Relaxed structures: Ibam SiSe2(010) on F-43m InAs(110)

3 cells of SiSe2(010) on 4 of InAs(110), with [101] along [1-10]; the film is strained by +3.0% and −3.5% in the plane and +1.0% along its normal. The learned potential PET-MAD placed the film on the substrate, for up to three pairs of terminations. DFT then relaxed up to 6 Å on each side of the interface, with the rest of the substrate held and the rest of the film rigid, and the same atoms of each slab alone.

The interface (44 As, 44 In, 48 Se and 24 Si atoms), relaxed in r2SCAN+rVV10:
160
Lattice="-8.6093 0 0 -4.3047 -12.1754 0 0 0 56" pbc="T T F"
As -10.756 -10.453 7.17
As -6.452 -10.453 7.17
As -6.452 -4.366 7.17
As -2.147 -4.366 7.17
In -8.607 -11.742 7.902
In -4.302 -11.742 7.902
In -8.607 -5.654 7.902
In -4.302 -5.654 7.902
In -10.752 -9.142 9.481
In -6.447 -9.142 9.481
In -6.447 -3.054 9.481
In -2.143 -3.054 9.481
As -8.6 -7.621 9.604
As -4.296 -7.621 9.604
As -8.6 -1.533 9.604
As -4.296 -1.533 9.604
As -10.758 -10.622 11.696
As -6.453 -10.622 11.696
As -6.453 -4.535 11.696
As -2.148 -4.535 11.696
In -8.606 -12.154 11.756
In -4.301 -12.154 11.756
In -8.606 -6.067 11.756
In -4.301 -6.067 11.756
In -10.762 -9.132 13.873
In -6.457 -9.132 13.873
As -8.609 -7.61 13.873
As -4.305 -7.61 13.873
In -6.457 -3.044 13.873
In -2.152 -3.044 13.873
As -8.609 -1.522 13.873
As -4.305 -1.522 13.873
As -10.762 -10.653 16.025
As -6.457 -10.653 16.025
In -8.609 -6.088 16.025
In -4.305 -6.088 16.025
As -6.457 -4.566 16.025
As -2.152 -4.566 16.025
In -4.305 0 16.025
In 0 0 16.025
In -10.762 -9.132 18.177
In -6.457 -9.132 18.177
As -8.609 -7.61 18.177
As -4.305 -7.61 18.177
In -6.457 -3.044 18.177
In -2.152 -3.044 18.177
As -8.609 -1.522 18.177
As -4.305 -1.522 18.177
As -10.762 -10.653 20.33
As -6.457 -10.653 20.33
In -8.609 -6.088 20.33
In -4.305 -6.088 20.33
As -6.457 -4.566 20.33
As -2.152 -4.566 20.33
In -4.305 0 20.33
In 0 0 20.33
In -10.762 -9.132 22.482
In -6.457 -9.132 22.482
As -8.609 -7.61 22.482
As -4.305 -7.61 22.482
In -6.457 -3.044 22.482
In -2.152 -3.044 22.482
As -8.609 -1.522 22.482
As -4.305 -1.522 22.482
As -10.763 -10.666 24.639
As -6.459 -10.666 24.629
In -8.614 -6.035 24.592
In -4.296 -6.029 24.579
In -8.61 -0.025 24.641
In -4.309 -0.018 24.63
As -6.458 -4.509 24.677
As -2.148 -4.497 24.677
As -4.282 -7.657 26.654
As -8.628 -7.615 26.702
In -10.742 -9.168 26.825
In -6.47 -9.113 26.773
As -8.609 -1.52 26.85
As -4.314 -1.53 26.82
In -6.464 -3.082 26.945
In -2.159 -3.057 26.934
In -4.299 -5.778 28.427
In -8.579 -11.704 28.499
In -4.302 -11.656 28.504
In -8.668 -5.788 28.556
As -6.454 -10.314 29.101
As -10.729 -10.385 29.176
As -6.454 -4.532 29.163
As -2.197 -4.436 29.192
Se -4.107 -7.689 31.427
Se -8.798 -7.2 31.435
Se -4.622 -3.13 31.703
Se -8.53 -3.236 31.819
Se -4.396 -11.664 31.924
Se -8.371 -11.609 31.872
Si -10.776 -7.422 32.614
Si -4.23 -9.547 32.781
Si -8.678 -5.301 32.765
Si -6.535 -3.285 32.942
Si -6.403 -11.569 33.029
Si -4.326 -1.353 33.096
Se -10.859 -9.315 33.892
Se -2.052 -5.523 33.875
Se -6.154 -9.521 34.022
Se -6.735 -5.33 33.964
Se -6.265 -1.466 34.304
Se -2.371 -1.267 34.3
Se -12.701 -11.583 36.566
Se -8.81 -11.396 36.565
Se -8.397 -7.525 36.566
Se -4.505 -7.337 36.565
Se -4.092 -3.466 36.566
Se -8.81 -3.279 36.565
Si -10.756 -11.489 37.762
Si -8.604 -9.462 37.769
Si -6.452 -7.431 37.762
Si -4.299 -5.403 37.769
Si -2.147 -3.372 37.762
Si -8.604 -1.345 37.769
Se -10.551 -9.553 38.965
Se -6.656 -9.368 38.963
Se -6.247 -5.495 38.965
Se -2.351 -5.309 38.963
Se -1.942 -1.436 38.965
Se -6.656 -1.251 38.963
Se -8.397 -11.583 41.435
Se -4.505 -11.396 41.433
Se -4.092 -7.525 41.435
Se -8.81 -7.337 41.433
Se -8.397 -3.466 41.435
Se -4.505 -3.279 41.433
Si -6.452 -11.489 42.63
Si -4.299 -9.462 42.638
Si -10.756 -7.431 42.63
Si -8.604 -5.403 42.638
Si -6.452 -3.372 42.63
Si -4.299 -1.345 42.638
Se -6.247 -9.553 43.833
Se -10.96 -9.368 43.831
Se -1.942 -5.495 43.833
Se -6.656 -5.309 43.831
Se -6.247 -1.436 43.833
Se -2.351 -1.251 43.831
Se -12.696 -11.593 46.361
Se -8.818 -11.394 46.363
Se -8.391 -7.534 46.361
Se -4.513 -7.336 46.363
Se -4.086 -3.476 46.361
Se -8.818 -3.277 46.363
Si -10.76 -11.492 47.569
Si -8.605 -9.464 47.57
Si -6.455 -7.433 47.569
Si -4.301 -5.406 47.57
Si -2.15 -3.375 47.569
Si -8.605 -1.347 47.57
Se -10.531 -9.574 48.79
Se -6.679 -9.348 48.791
Se -6.227 -5.515 48.79
Se -2.374 -5.29 48.791
Se -1.922 -1.457 48.79
Se -6.679 -1.231 48.791

The strained slab of Ibam SiSe2(010) alone (48 Se and 24 Si atoms), relaxed in r2SCAN+rVV10:
72
Lattice="-8.6093 0 0 -4.3047 -12.1754 0 0 0 30.24" pbc="T T F"
Se -8.371 -11.594 6.542
Se -4.525 -11.357 6.537
Se -4.066 -7.536 6.544
Se -8.828 -7.3 6.54
Se -8.37 -3.478 6.544
Se -4.524 -3.24 6.539
Si -6.447 -11.478 7.763
Si -4.294 -9.449 7.768
Si -10.751 -7.419 7.765
Si -8.597 -5.39 7.77
Si -6.446 -3.361 7.765
Si -4.295 -1.331 7.768
Se -6.238 -9.547 8.973
Se -10.956 -9.354 8.969
Se -10.54 -5.489 8.976
Se -6.651 -5.295 8.971
Se -6.237 -1.43 8.975
Se -2.348 -1.237 8.969
Se -12.685 -11.565 11.487
Se -8.793 -11.378 11.485
Se -8.38 -7.507 11.487
Se -4.488 -7.32 11.485
Se -4.075 -3.449 11.487
Se -8.793 -3.261 11.485
Si -10.739 -11.471 12.683
Si -8.587 -9.444 12.69
Si -6.435 -7.413 12.683
Si -4.282 -5.385 12.69
Si -2.13 -3.354 12.683
Si -8.587 -1.327 12.69
Se -10.534 -9.535 13.885
Se -6.639 -9.35 13.884
Se -6.23 -5.477 13.885
Se -2.334 -5.291 13.884
Se -1.925 -1.418 13.885
Se -6.639 -1.233 13.884
Se -8.38 -11.565 16.356
Se -4.488 -11.378 16.354
Se -4.075 -7.507 16.356
Se -8.793 -7.32 16.354
Se -8.38 -3.449 16.356
Se -4.488 -3.261 16.354
Si -6.435 -11.471 17.551
Si -4.282 -9.444 17.558
Si -10.739 -7.413 17.551
Si -8.587 -5.385 17.558
Si -6.435 -3.354 17.551
Si -4.282 -1.327 17.558
Se -6.23 -9.535 18.754
Se -10.943 -9.35 18.752
Se -10.534 -5.477 18.754
Se -6.639 -5.291 18.752
Se -6.23 -1.418 18.754
Se -2.334 -1.233 18.752
Se -12.679 -11.575 21.282
Se -8.801 -11.376 21.283
Se -8.374 -7.517 21.282
Se -4.496 -7.318 21.283
Se -4.069 -3.458 21.282
Se -8.801 -3.26 21.283
Si -10.743 -11.474 22.49
Si -8.588 -9.447 22.49
Si -6.438 -7.415 22.49
Si -4.284 -5.388 22.49
Si -2.134 -3.357 22.49
Si -8.588 -1.329 22.49
Se -10.514 -9.556 23.711
Se -6.662 -9.331 23.712
Se -6.21 -5.498 23.711
Se -2.357 -5.272 23.712
Se -1.905 -1.439 23.711
Se -6.662 -1.214 23.712
